Relaxed point defects in CoAl5 (I4/mcm)

Each is one defect in a periodic cell, named by the atoms that it adds and removes. Nearby atoms may have rearranged, and its site needn't be the most stable one. Unless it was free, the lattice is the bulk crystal's, which may come from another functional.

One interstitial Ne atom (Al60Co12Ne), relaxed in r2SCAN with the lattice free:
73
Lattice="6.2319 6.2319 0 6.2242 -6.2242 0.0099 3.1007 -3.1007 -14.379" pbc="T T T"
Ne 9.348 0 -13.377
Al 7.803 -1.535 -13.128
Al 10.883 1.545 -13.128
Al 7.275 -4.159 -12.967
Al 5.181 -2.065 -12.97
Al 8.371 -7.19 -12.949
Al 10.306 -5.255 -12.949
Al 13.425 -4.078 -12.934
Al 11.488 -2.14 -12.94
Co 6.226 -6.207 -11.963
Co 3.135 -3.111 -11.969
Co 9.323 -3.11 -11.963
Co 6.227 -0.019 -11.969
Al 11.482 -4.084 -10.955
Al 13.432 -2.134 -10.955
Al 8.375 -5.259 -10.928
Al 4.079 -0.963 -10.933
Al 10.332 -0.985 -10.901
Al 8.355 0.992 -10.91
Al 5.244 -4.099 -10.804
Al 7.215 -2.128 -10.804
Al 9.37 -3.125 -9.542
Al 6.218 0.025 -9.548
Al 12.473 -0.022 -9.542
Al 9.323 3.13 -9.548
Al 8.371 -5.255 -8.151
Al 11.489 -4.081 -8.153
Al 13.429 -2.141 -8.153
Al 4.093 -0.977 -8.156
Al 10.334 -0.986 -8.151
Al 8.361 0.986 -8.157
Al 5.242 -4.104 -8.13
Al 7.22 -2.126 -8.13
Co 6.236 -6.228 -7.161
Co 3.116 -3.115 -7.167
Co 9.344 -3.12 -7.161
Co 6.231 0 -7.167
Al 7.208 -4.092 -6.172
Al 5.253 -2.137 -6.179
Al 11.491 -2.143 -6.168
Al 2.14 -0.984 -6.185
Al 8.381 -0.968 -6.166
Al 4.1 0.976 -6.185
Al 10.316 0.967 -6.166
Al 7.204 2.144 -6.172
Al 9.347 -3.112 -4.786
Al 6.239 -0.005 -4.791
Al 12.459 0 -4.786
Al 9.353 3.109 -4.791
Al 7.217 -4.101 -3.403
Al 5.257 -2.141 -3.409
Al 11.492 -2.144 -3.397
Al 2.157 -0.972 -3.413
Al 8.379 -0.976 -3.393
Al 4.088 0.959 -3.413
Al 10.323 0.969 -3.393
Al 7.214 2.134 -3.399
Co 6.225 -6.221 -2.412
Co 3.14 -3.128 -2.417
Co 9.336 -3.109 -2.412
Co 6.244 -0.024 -2.417
Al 5.238 2.105 -1.452
Al 7.243 4.11 -1.452
Al 5.273 -4.087 -1.43
Al 7.202 -2.157 -1.43
Al 4.112 -0.996 -1.405
Al 10.334 -0.986 -1.413
Al 2.137 0.979 -1.41
Al 8.37 0.978 -1.417
Al 9.314 -3.057 -0.023
Al 6.303 -0.047 -0.028
Al 12.405 0.034 -0.023
Al 9.395 3.045 -0.028
